Relaxed structures: I41/amd ThCl4(101) on Fd-3m Ge(111)

2 cells of ThCl4(101) on 7 of Ge(111), with [1-1-1] along [1-21]; the film is strained by +3.4% and −2.5% in the plane and +0.4% along its normal. The learned potential PET-MAD placed the film on the substrate, for up to three pairs of terminations. DFT then relaxed up to 6 Å on each side of the interface, with the rest of the substrate held and the rest of the film rigid, and the same atoms of each slab alone.

The interface (64 Cl, 98 Ge, 7 H and 16 Th atoms), relaxed in r2SCAN+rVV10:
185
Lattice="0 6.9296 0 -14.0028 -3.4648 0 0 0 60.48" pbc="T T F"
H -11.992 -2.309 7.471
H -13.992 1.156 7.471
H -9.992 1.156 7.471
H -5.991 1.156 7.471
H -1.99 1.156 7.471
H -7.991 4.621 7.471
H -3.99 4.621 7.471
Ge -11.994 -2.308 9.013
Ge -13.994 1.157 9.013
Ge -9.993 1.157 9.013
Ge -5.992 1.157 9.013
Ge -1.992 1.157 9.013
Ge -7.993 4.622 9.013
Ge -3.992 4.622 9.013
Ge -13.995 -1.153 9.792
Ge -9.994 -1.153 9.792
Ge -5.993 -1.153 9.792
Ge -11.994 2.312 9.792
Ge -7.994 2.312 9.792
Ge -3.993 2.312 9.792
Ge -1.992 5.776 9.792
Ge -13.995 -1.154 12.237
Ge -9.995 -1.154 12.237
Ge -5.994 -1.154 12.237
Ge -11.995 2.311 12.237
Ge -7.994 2.311 12.237
Ge -3.993 2.31 12.237
Ge -1.993 5.775 12.237
Ge -11.995 0 13.059
Ge -7.995 0.001 13.059
Ge -3.994 0 13.059
Ge -13.996 3.465 13.059
Ge -9.995 3.465 13.059
Ge -5.994 3.465 13.059
Ge -1.994 3.465 13.059
Ge -12.002 0 15.508
Ge -8.002 0 15.508
Ge -4.001 0 15.508
Ge 0 0 15.508
Ge -10.002 3.465 15.508
Ge -6.001 3.465 15.508
Ge -2 3.465 15.508
Ge -12.002 -2.31 16.325
Ge -10.002 1.155 16.325
Ge -6.001 1.155 16.325
Ge -2 1.155 16.325
Ge -8.002 4.62 16.325
Ge -4.001 4.62 16.325
Ge 0 4.62 16.325
Ge -12.002 -2.31 18.775
Ge -10.002 1.155 18.775
Ge -6.001 1.155 18.775
Ge -2 1.155 18.775
Ge -8.002 4.62 18.775
Ge -4.001 4.62 18.775
Ge 0 4.62 18.775
Ge -10.002 -1.155 19.592
Ge -6.001 -1.155 19.592
Ge -12.002 2.31 19.592
Ge -8.002 2.31 19.592
Ge -4.001 2.31 19.592
Ge 0 2.31 19.592
Ge -2 5.775 19.592
Ge -10.002 -1.155 22.042
Ge -6.001 -1.155 22.042
Ge -12.002 2.31 22.042
Ge -8.002 2.31 22.042
Ge -4.001 2.31 22.042
Ge 0 2.31 22.042
Ge -2 5.775 22.042
Ge -12.002 0 22.858
Ge -8.002 0 22.858
Ge -4.001 0 22.858
Ge 0 0 22.858
Ge -10.002 3.465 22.858
Ge -6.001 3.465 22.858
Ge -2 3.465 22.858
Ge -13.989 -3.453 25.328
Ge -11.983 -0.011 25.321
Ge -7.995 -0.006 25.307
Ge -4.002 -0.019 25.297
Ge -2.006 3.418 25.311
Ge -10.008 3.46 25.323
Ge -6.003 3.453 25.3
Ge -14.001 1.145 26.051
Ge -5.995 1.149 26.131
Ge -8.002 4.605 26.102
Ge -3.995 4.602 26.083
Ge -11.986 -2.311 26.209
Ge -2.013 1.103 26.19
Ge -9.984 1.156 26.155
Ge -7.957 4.727 28.543
Ge -4.049 4.732 28.506
Ge -0.061 4.665 28.494
Ge -6.021 0.954 28.623
Ge -11.852 -2.308 28.731
Ge -2.036 0.931 28.71
Ge -10.014 1.031 28.656
Ge -7.993 2.343 28.96
Ge -4.038 2.348 29.044
Ge -0.014 2.285 29.085
Ge -12.017 2.253 29.296
Ge -6.007 -1.273 29.738
Ge -9.862 -1.194 29.74
Ge -2.025 5.522 29.674
Cl -0.385 2.667 31.493
Cl -4.164 2.884 31.517
Cl -7.956 3.733 31.961
Cl -3.95 -0.496 32.163
Cl -10.911 1.064 32.19
Cl -7.178 0.671 32.537
Cl -11.664 -2.454 32.587
Cl -0.257 6.289 32.6
Th -2.133 4.354 32.738
Th -9.263 -1.211 32.978
Th -12.024 2.265 34.411
Th -5.13 0.39 34.466
Cl -2.958 2.069 34.508
Cl -0.031 3.849 34.701
Cl -7.03 -1.435 34.957
Cl -9.741 3.604 34.993
Cl -3.244 5.354 35.105
Cl -10.35 0.076 35.18
Cl -6.576 2.31 35.719
Cl -13.585 -2.858 35.762
Cl -4.855 0.13 37.29
Cl -11.857 1.863 37.29
Cl -1.055 2.396 37.842
Cl -8.056 4.129 37.842
Cl -11.364 -1.317 38.207
Cl -8.726 0.658 38.217
Cl -4.363 3.88 38.207
Cl -1.725 5.855 38.217
Th -13.311 -3.228 38.638
Th -6.31 1.97 38.638
Th -9.075 -1.569 40.04
Th -2.073 3.628 40.04
Cl -6.658 -0.254 40.46
Cl -13.66 1.478 40.46
Cl -4.014 1.708 40.47
Cl -11.015 3.441 40.47
Cl -0.324 1.472 40.836
Cl -7.325 3.205 40.836
Cl -10.534 0.266 41.389
Cl -3.533 5.463 41.389
Cl -8.8 -1.919 42.93
Cl -1.798 3.278 42.93
Cl -4.999 0.347 43.482
Cl -12.001 2.079 43.482
Cl -1.306 0.098 43.847
Cl -8.307 1.831 43.847
Cl -12.671 -1.392 43.857
Cl -5.669 3.805 43.857
Th -10.254 -0.08 44.278
Th -3.253 5.117 44.278
Th -6.018 1.578 45.68
Th -13.019 3.311 45.68
Cl -10.603 -2.304 46.1
Cl -7.958 -0.341 46.11
Cl -3.601 2.893 46.1
Cl -0.957 4.856 46.11
Cl -4.268 -0.577 46.476
Cl -11.27 1.155 46.476
Cl -0.476 1.681 47.029
Cl -7.477 3.414 47.029
Cl -5.774 1.27 48.589
Cl -12.776 3.002 48.589
Cl -8.922 -1.702 49.03
Cl -1.921 3.495 49.03
Cl -12.362 -0.167 49.442
Cl -2.675 0.117 49.428
Cl -9.676 1.849 49.428
Cl -5.361 5.03 49.442
Th -0.254 1.351 49.966
Th -7.255 3.083 49.966
Th -10.072 -0.404 51.114
Th -3.071 4.793 51.114
Cl -11.978 -2.38 51.725
Cl -7.591 0.823 51.677
Cl -4.976 2.817 51.725
Cl -0.589 6.02 51.677
Cl -1.45 2.661 52.164
Cl -8.451 4.394 52.164
Cl -4.081 -0.72 52.978
Cl -11.083 1.013 52.978

The strained slab of I41/amd ThCl4(101) alone (64 Cl and 16 Th atoms), relaxed in r2SCAN+rVV10:
80
Lattice="0 6.9296 0 -14.0028 -3.4648 0 0 0 35.84" pbc="T T F"
Cl -1.248 2.466 7.093
Cl -8.247 4.199 7.094
Cl -3.858 -0.9 7.933
Cl -10.86 0.832 7.933
Cl -11.71 -2.522 8.431
Cl -7.318 0.667 8.366
Cl -4.709 2.676 8.431
Cl -0.317 5.864 8.364
Th -9.225 -1.301 8.965
Th -2.224 3.896 8.964
Th -5.045 0.41 10.117
Th -12.048 2.142 10.116
Cl -6.937 -1.541 10.654
Cl -13.939 0.191 10.654
Cl -2.626 1.643 10.667
Cl -9.629 3.376 10.667
Cl -10.383 -0.019 11.053
Cl -3.38 5.179 11.053
Cl -13.536 -2.986 11.508
Cl -6.534 2.211 11.508
Cl -4.83 0.073 13.066
Cl -11.831 1.805 13.066
Cl -1.029 2.338 13.618
Cl -8.031 4.071 13.618
Cl -11.339 -1.375 13.983
Cl -8.701 0.6 13.993
Cl -4.337 3.822 13.983
Cl -1.699 5.797 13.993
Th -13.286 -3.285 14.414
Th -6.284 1.912 14.414
Th -9.049 -1.627 15.816
Th -2.048 3.57 15.816
Cl -6.633 -0.312 16.236
Cl -13.634 1.42 16.236
Cl -3.988 1.651 16.246
Cl -10.99 3.383 16.246
Cl -0.298 1.414 16.612
Cl -7.3 3.147 16.612
Cl -10.509 0.208 17.165
Cl -3.507 5.405 17.165
Cl -8.774 -1.977 18.706
Cl -1.773 3.22 18.706
Cl -4.974 0.289 19.259
Cl -11.975 2.021 19.259
Cl -12.645 -1.45 19.633
Cl -1.28 0.04 19.623
Cl -8.282 1.773 19.623
Cl -5.644 3.747 19.633
Th -10.229 -0.138 20.054
Th -3.227 5.059 20.054
Th -5.992 1.52 21.456
Th -12.993 3.253 21.456
Cl -10.577 -2.362 21.876
Cl -7.933 -0.399 21.886
Cl -3.576 2.836 21.876
Cl -0.931 4.798 21.886
Cl -4.243 -0.635 22.252
Cl -11.244 1.097 22.252
Cl -0.45 1.623 22.805
Cl -7.452 3.356 22.805
Cl -5.749 1.212 24.365
Cl -12.75 2.944 24.365
Cl -8.896 -1.76 24.806
Cl -1.895 3.437 24.806
Cl -12.336 -0.225 25.218
Cl -2.649 0.059 25.204
Cl -9.651 1.791 25.204
Cl -5.335 4.973 25.218
Th -0.228 1.293 25.742
Th -7.229 3.025 25.742
Th -10.047 -0.462 26.89
Th -3.045 4.735 26.89
Cl -11.952 -2.438 27.501
Cl -7.565 0.765 27.453
Cl -4.951 2.76 27.501
Cl -0.564 5.962 27.453
Cl -1.425 2.603 27.94
Cl -8.426 4.336 27.94
Cl -4.056 -0.778 28.754
Cl -11.057 0.955 28.754
